Relaxed point defects in CoNi3Si8 (I4/mmm)

Each is one defect in a periodic cell, named by the atoms that it adds and removes. Nearby atoms may have rearranged, and its site needn't be the most stable one. Unless it was free, the lattice is the bulk crystal's, which may come from another functional.

One interstitial H atom (CoHNi3Si8), relaxed in r2SCAN with the lattice free:
13
Lattice="-5.5168 5.5168 -0.0002 -11.0336 5.5168 -0.0002 -19.3088 19.3091 5.1672" pbc="T T T"
Ni -13.789 8.289 0.05
Si -12.397 9.682 1.293
Si -17.914 12.414 1.293
Si -15.181 12.414 1.293
Si -20.698 15.199 1.293
Ni -16.547 13.806 2.6
Ni -19.306 16.565 2.6
H -24.823 19.323 3.622
Si -20.734 17.895 3.889
Si -26.251 20.752 3.889
Si -23.394 20.752 3.889
Si -28.911 23.412 3.889
Co -30.339 24.84 5.087
